Relaxed structures from a DFT study of one Ir atom on free-standing monolayer 1H-MoS2 with two neighbouring S vacancies in the upper face

They can include metastable forms and reference structures, such as a clean host or a free molecule. Learned potentials proposed many of the starting structures, and made any amorphous part.

A slab (IrMo27S52, net moment 3 μB), relaxed in r2SCAN+rVV10:
80
Lattice="14.2758 8.2421 0 -14.2758 8.2421 0 0 0 17" pbc="T T F"
S 0.362 14.65 6.585
S 2.491 2.019 6.67
S -0.905 1.458 6.802
S 11.707 6.806 6.947
S 0.761 4.354 7.03
Ir -12.879 8.359 6.954
S -2.438 4.172 7.109
S 10.254 9.638 7.113
S -0.845 12.215 7.136
S -5.564 4.117 7.24
S 4.033 4.242 7.228
S -10.213 6.774 7.211
S 8.674 6.849 7.232
S -0.814 6.948 7.227
S -8.706 9.603 7.23
S -4.013 12.321 7.221
S 2.411 12.277 7.173
S 7.132 4.118 7.281
S -7.11 6.852 7.27
S -3.978 6.883 7.26
S 2.397 6.93 7.257
S 5.558 6.885 7.301
S -5.563 9.607 7.282
S -2.41 9.6 7.268
S 0.796 9.603 7.265
S 3.982 9.594 7.291
S 7.137 9.591 7.269
S 5.599 12.301 7.255
Mo -0.863 15.936 8.202
Mo 0.729 2.404 8.323
Mo -2.331 2.271 8.537
Mo 0.754 13.268 8.559
Mo 3.932 2.327 8.666
Mo -0.819 5.046 8.682
Mo 2.355 5.056 8.74
Mo -11.844 7.514 8.737
Mo 10.352 7.798 8.672
Mo -2.359 13.297 8.664
Mo -7.124 5.013 8.822
Mo -3.96 5.018 8.772
Mo 5.562 5.054 8.846
Mo -8.724 7.759 8.796
Mo -5.547 7.775 8.835
Mo -2.392 7.785 8.823
Mo 0.787 7.788 8.818
Mo 7.16 7.781 8.839
Mo -7.157 10.522 8.824
Mo -3.972 10.535 8.826
Mo -0.806 10.515 8.802
Mo 2.375 10.527 8.814
Mo 5.575 10.503 8.841
Mo 8.756 10.52 8.778
Mo 3.994 13.224 8.773
Mo -5.538 13.28 8.809
Mo 3.967 7.785 8.858
S 2.132 1.263 10
S -2.109 15.252 10.081
S -2.307 3.992 10.218
S 0.717 3.963 10.151
S 10.493 9.604 10.22
S -0.749 12.484 10.238
S 3.901 4.075 10.311
S -0.802 6.808 10.334
S 8.832 6.895 10.33
S -8.831 9.624 10.314
S -3.89 12.424 10.324
S 2.291 12.461 10.268
S -5.511 4.093 10.355
S -10.277 6.778 10.395
S -3.954 6.825 10.373
S 2.351 6.825 10.371
S -7.143 6.859 10.373
S 5.568 6.871 10.415
S -5.565 9.618 10.389
S -2.383 9.626 10.386
S 0.782 9.623 10.378
S 3.957 9.63 10.402
S 7.202 9.61 10.384
S 5.558 12.336 10.375
S -7.122 12.358 10.386
